Relaxed point defects in Ag2CaSiSe4 (I222)

Each is one defect in a periodic cell, named by the atoms that it adds and removes. Nearby atoms may have rearranged, and its site needn't be the most stable one. Unless it was free, the lattice is the bulk crystal's, which may come from another functional.

K in place of one Ca atom (Ag12Ca5KSe24Si6, charge -1), relaxed in r2SCAN+rVV10:
48
Lattice="0 7.3306 7.322 10.6478 3.6653 3.661 -3.5493 3.6653 -10.9831" pbc="T T T"
Se -2.312 5.162 -8.55
Ag 0.031 5.203 -7.391
Ca 3.45 7.303 -7.301
Se 2.247 4.859 -5.997
Se 5.754 6.151 -5.14
Se 1.324 8.372 -5.113
Se -1.196 5.709 -4.911
Ag 3.591 5.756 -3.7
Si 0.02 7.165 -3.672
Si 7.053 7.371 -3.711
Ag 3.452 8.762 -3.689
K 0.122 10.975 -3.667
Ca 0.15 3.612 -3.265
Se 8.348 5.959 -2.487
Se -1.343 8.443 -2.351
Se 5.68 8.547 -2.312
Se 1.425 6.083 -2.247
Se 4.831 12.267 -1.374
Se 2.244 2.509 -1.309
Se 4.883 5.075 -1.277
Se 2.302 9.535 -1.245
Ag 7.093 9.498 -0.151
Ag 7.193 5.233 -0.06
Ag -0.017 9.55 -0.073
Ag 7.123 12.481 -0.054
Ag 0.027 5.21 0.03
Si 3.582 10.94 -0.003
Ag 0.027 2.199 0.067
Si 3.563 3.784 0.053
Ca 3.682 7.326 0.221
Se 4.929 2.574 1.436
Se 9.314 4.864 1.415
Se 2.224 5.024 1.408
Se 4.975 9.76 1.387
Se 5.807 6.089 2.342
Se 8.509 8.544 2.274
Se 1.269 8.685 2.406
Ca 7.194 11.027 3.248
Ag 3.589 5.838 3.737
Si -0.023 7.291 3.672
Si 7.107 7.404 3.65
Ag 3.498 8.841 3.728
Se 1.238 5.858 4.907
Se 5.837 8.823 4.881
Se 8.35 6.07 5.022
Se 9.258 9.822 5.909
Ca 10.204 7.355 7.271
Ag 7.031 9.6 7.275

One Ag vacancy (Ag15Ca8Se32Si8), relaxed in r2SCAN+rVV10:
63
Lattice="7.0985 7.3306 -7.322 7.0985 7.3306 7.322 7.0985 -7.3306 7.322" pbc="T T T"
Se 8.434 8.568 -5.073
Si 7.121 7.331 -3.691
Ag 10.604 8.809 -3.679
Se 8.372 5.951 -2.371
Se 11.97 4.906 -1.354
Se 12.026 12.184 -1.419
Se 4.839 4.965 -1.307
Se 9.388 2.24 -1.233
Se 9.379 9.617 -1.244
Ca 3.147 0.002 0.034
Ag 7.099 2.094 0
Si 3.499 3.608 -0.044
Si 10.698 3.608 0.044
Ag 7.099 5.078 0
Si 10.687 10.989 0.008
Ca 10.808 7.312 0.059
Se 4.809 2.24 1.233
Se 12.123 2.389 1.304
Se 9.358 4.965 1.307
Se 11.993 9.747 1.417
Se 12.804 6.108 2.233
Se 12.856 -1.274 2.295
Se 15.603 8.54 2.27
Se 5.881 -1.468 2.45
Se 8.326 1.346 2.413
Se 5.825 5.951 2.371
Ca 14.139 3.625 3.282
Ag 10.72 1.522 3.475
Ca 14.215 10.968 3.453
Ag 10.638 -1.491 3.642
Si 14.206 7.301 3.593
Ag 3.561 -1.487 3.663
Si 7.09 -0.03 3.729
Ag 10.658 5.84 3.68
Ag 17.735 5.843 3.659
Ag 10.575 8.853 3.847
Ca 7.081 3.637 3.869
Ca 7.156 -3.705 4.04
Se 12.927 1.355 4.932
Se 15.414 5.863 4.872
Se 12.969 8.676 4.909
Se 8.439 6.057 5.027
Se 8.492 -1.223 5.089
Se 5.693 1.209 5.052
Se 9.303 2.416 5.905
Se 9.173 -4.942 6.018
Se 11.882 5.102 6.101
Ag 7.099 -2.15 7.322
Ca 10.487 -0.019 7.263
Ag 7.099 2.153 7.322
Ag 14.197 2.218 7.322
Si 10.609 3.658 7.314
Ag 7.099 5.116 7.322
Ag 14.197 5.212 7.322
Ca 18.149 7.333 7.288
Se 16.513 5.102 8.543
Se 11.916 2.286 8.566
Se 9.326 -2.424 8.676
Se 9.27 4.853 8.741
Se 15.467 1.355 9.712
Si 14.175 0 11.013
Ag 10.691 1.478 11.001
Se 12.861 1.237 12.396

One Se vacancy (Ag16Ca8Se31Si8), relaxed in r2SCAN+rVV10:
63
Lattice="7.0985 7.3306 -7.322 7.0985 7.3306 7.322 7.0985 -7.3306 7.322" pbc="T T T"
Se 5.939 6.012 -4.975
Ag 9.527 8.642 -4.333
Ca 7.091 3.773 -3.263
Se 8.517 6.227 -2.396
Se 12.107 12.196 -1.458
Se 12.127 4.906 -1.378
Se 9.355 2.446 -1.343
Se 4.823 4.684 -1.251
Ca 10.659 7.351 -0.539
Si 10.677 10.971 -0.179
Si 10.749 3.689 -0.036
Ag 7.055 5.01 0.043
Ag 7.04 2.02 0.069
Ag 14.198 5.575 0.068
Ag 14.187 12.22 0.11
Se 9.433 5.135 1.134
Se 11.845 9.529 1.124
Ag 14.573 1.683 1.248
Se 11.97 2.331 1.349
Se 4.508 2.13 1.558
Se 8.307 1.378 2.321
Se 5.905 5.993 2.355
Se 5.939 -1.54 2.466
Se 12.948 6.062 2.451
Se 15.365 8.895 2.452
Ag 3.559 -1.443 3.533
Ag 10.706 -1.431 3.466
Si 14.342 0.249 3.47
Ag 10.563 5.915 3.488
Ag 10.73 8.859 3.534
Ag 10.663 1.554 3.604
Si 7.123 -0.024 3.675
Si 14.201 7.441 3.752
Ca 7.06 3.64 3.918
Ca 14.159 3.808 4.006
Ca 7.13 -3.695 4.211
Se 8.621 -1.203 4.986
Se 5.73 1.194 4.968
Se 12.921 1.271 4.951
Se 8.487 6.083 5.012
Se 15.591 6.233 5.089
Se 12.773 8.637 5.121
Se 16.356 2.472 5.745
Se 9.302 2.424 5.882
Se 12.067 4.895 5.896
Se 8.912 -5.009 6.383
Ca 10.638 7.295 6.914
Ca 10.71 -0.04 6.956
Ca 17.902 7.349 7.061
Si 10.7 3.633 7.222
Ag 7.129 1.844 7.278
Ag 14.338 2.189 7.404
Ag 14.172 5.177 7.405
Si 10.469 -3.772 7.513
Se 11.922 2.203 8.49
Se 9.462 5.04 8.512
Se 16.573 5.041 8.462
Se 9.354 -2.19 8.703
Se 15.45 1.529 9.833
Ag 10.699 1.591 10.867
Ag 10.675 -1.364 10.962
Si 14.21 0.034 11.035
Se 12.799 1.199 12.395

One interstitial H atom (Ag12Ca6HSe24Si6, charge +1), loosely relaxed in r2SCAN+rVV10:
49
Lattice="0 7.3306 7.322 10.6478 3.6653 3.661 -3.5493 3.6653 -10.9831" pbc="T T T"
Se -2.337 5.322 -8.208
Ag 0.155 5.041 -7.518
Ca 3.326 7.337 -7.257
Se 2.212 4.844 -5.941
Se -1.402 6.091 -5.062
Se 1.396 8.46 -5.117
Se 5.883 6.062 -5.002
Ca 0.005 3.641 -4.096
Ag 3.593 5.773 -3.712
Si 0.009 7.263 -3.722
Ag 3.593 8.715 -3.741
Ca 0.561 10.881 -3.655
Si 7.006 7.318 -3.512
Ca 6.663 11.13 -3.251
Se 1.271 5.865 -2.442
Se -1.163 8.727 -2.429
Se 8.452 6.041 -2.329
Se 5.629 8.473 -2.127
Se 4.824 4.804 -1.412
Se 2.314 9.635 -1.341
Se 4.849 12.392 -1.193
Se 2.326 2.009 -1.118
Ag -0.12 2.191 -0.337
Ag 0.08 5.159 -0.078
Si 3.559 3.542 0.025
Ag 6.979 5.176 -0.013
Ag 0.018 9.406 -0.041
Si 3.581 10.937 0.039
Ag 7.186 12.581 0.012
Ca 3.662 7.245 0.079
Ag 7.167 9.568 0.125
Se 9.334 5.073 1.091
H 0.742 1.563 1.332
Se 2.262 4.878 1.293
Se 5.02 2.421 1.404
Se 4.9 9.697 1.413
Se 1.411 8.521 2.218
Se 5.771 6.064 2.3
Se 8.388 8.721 2.431
Ag 3.504 5.791 3.645
Si 0.015 7.322 3.562
Si 7.122 7.303 3.662
Ag 3.525 8.788 3.729
Ca 6.976 10.96 3.865
Se 8.484 5.961 4.934
Se 1.262 6.036 4.957
Se 5.764 8.474 5.079
Se 9.346 9.682 5.902
Ag 7.189 9.532 7.3

One interstitial H atom (Ag12Ca6HSe24Si6, charge -1), relaxed in r2SCAN+rVV10:
49
Lattice="0 7.3306 7.322 10.6478 3.6653 3.661 -3.5493 3.6653 -10.9831" pbc="T T T"
Se -2.208 4.816 -8.744
Ag -0.04 5.04 -7.431
Ca 3.516 7.385 -7.057
Se 2.175 4.911 -6.101
Se 5.639 6.16 -5.154
Se 1.409 8.503 -5.048
Se -1.071 5.673 -4.859
Si 0.078 7.242 -3.69
Si 7.072 7.244 -3.742
Ca 0.123 10.926 -3.694
Ca 0.9 3.632 -3.629
Ag 3.582 5.555 -3.583
Ag 3.573 8.603 -3.534
Se 8.212 5.673 -2.573
Se -1.269 8.582 -2.458
Se 5.928 8.657 -2.38
Se 1.412 6.14 -2.171
Se 2.188 9.779 -1.44
Se 4.845 12.438 -1.334
Se 2.237 2.311 -1.169
Se 4.912 5.114 -1.083
Si 3.57 11.017 -0.109
Ag -0.067 5.271 -0.012
Ag 7.304 5.361 0.017
Ca 3.265 7.352 -0.039
Ag -0.059 9.389 -0.018
Ag 7.297 9.385 0.027
Ag 7.104 12.391 -0.032
Ag -0.077 2.283 0.052
Si 3.575 3.668 0.082
Se 4.9 9.585 1.083
Se 9.601 5.221 1.219
Se 4.916 2.416 1.403
Se 2.168 4.888 1.395
Se 1.429 8.496 2.184
Se 5.965 6.028 2.391
Se 8.186 9.017 2.635
Ag 3.572 6.146 3.411
Ca 0.133 3.635 3.485
Ag 3.59 9.136 3.566
Si 0.114 7.342 3.688
H 3.632 11.005 3.685
Ca 6.179 11.007 3.708
Si 7.08 7.425 3.801
Se 1.453 6.036 5.01
Se 8.449 6.181 5.138
Se 5.59 8.474 5.19
Se 9.405 9.704 6.106
Ag 7.08 9.671 7.227

One interstitial H atom (Ag12Ca6HSe24Si6, atomic moments summing to 0.8 μB), relaxed in r2SCAN+rVV10:
49
Lattice="0 7.3306 7.322 10.6478 3.6653 3.661 -3.5493 3.6653 -10.9831" pbc="T T T"
Se -2.322 5.362 -8.272
Ag 0.115 5.331 -7.311
Ca 3.725 7.331 -6.839
Se 2.279 4.935 -5.862
Se -1.178 5.964 -4.867
Se 5.817 6.081 -4.858
Se 1.235 8.711 -4.875
Ca 0.318 3.674 -3.709
Ag 3.51 8.937 -3.648
Ag 3.587 5.95 -3.508
Si 0 7.34 -3.512
Si 7.121 7.448 -3.528
H -2.766 11.152 -3.452
Ca 6.572 11.055 -3.424
Se 8.479 6.11 -2.301
Se -1.449 8.558 -2.264
Se 1.387 6.131 -2.15
Se 5.639 8.523 -2.139
Se 2.199 2.469 -1.547
Se 4.99 4.872 -1.332
Se 2.321 9.747 -1.247
Se 4.814 12.432 -1.245
Ag -0.047 9.646 -0.174
Si 3.58 3.566 -0.097
Ag 6.922 13.374 -0.073
Ag 0.066 1.836 -0.001
Ag 0.023 4.833 0.031
Ag 7.161 5.157 0.007
Ca 3.553 7.308 -0.034
Ag 7.185 9.395 -0.017
Si 3.626 11.001 0.105
Se 4.707 2.04 1.154
Se 2.32 4.894 1.245
Se 9.463 5.056 1.152
Se 5.001 9.734 1.406
Se 1.407 8.524 2.154
Se 8.449 8.531 2.346
Se 5.953 5.758 2.453
Si 0.043 7.319 3.524
Ag 3.598 5.684 3.57
Ag 3.576 8.685 3.587
Si 7.146 7.253 3.702
Ca 7.219 10.975 3.687
Se 1.302 5.88 4.807
Se 5.781 8.556 4.951
Se 8.543 6.107 5.124
Se 9.276 9.722 5.907
Ca 2.978 7.269 7.112
Ag 7.068 9.532 7.329
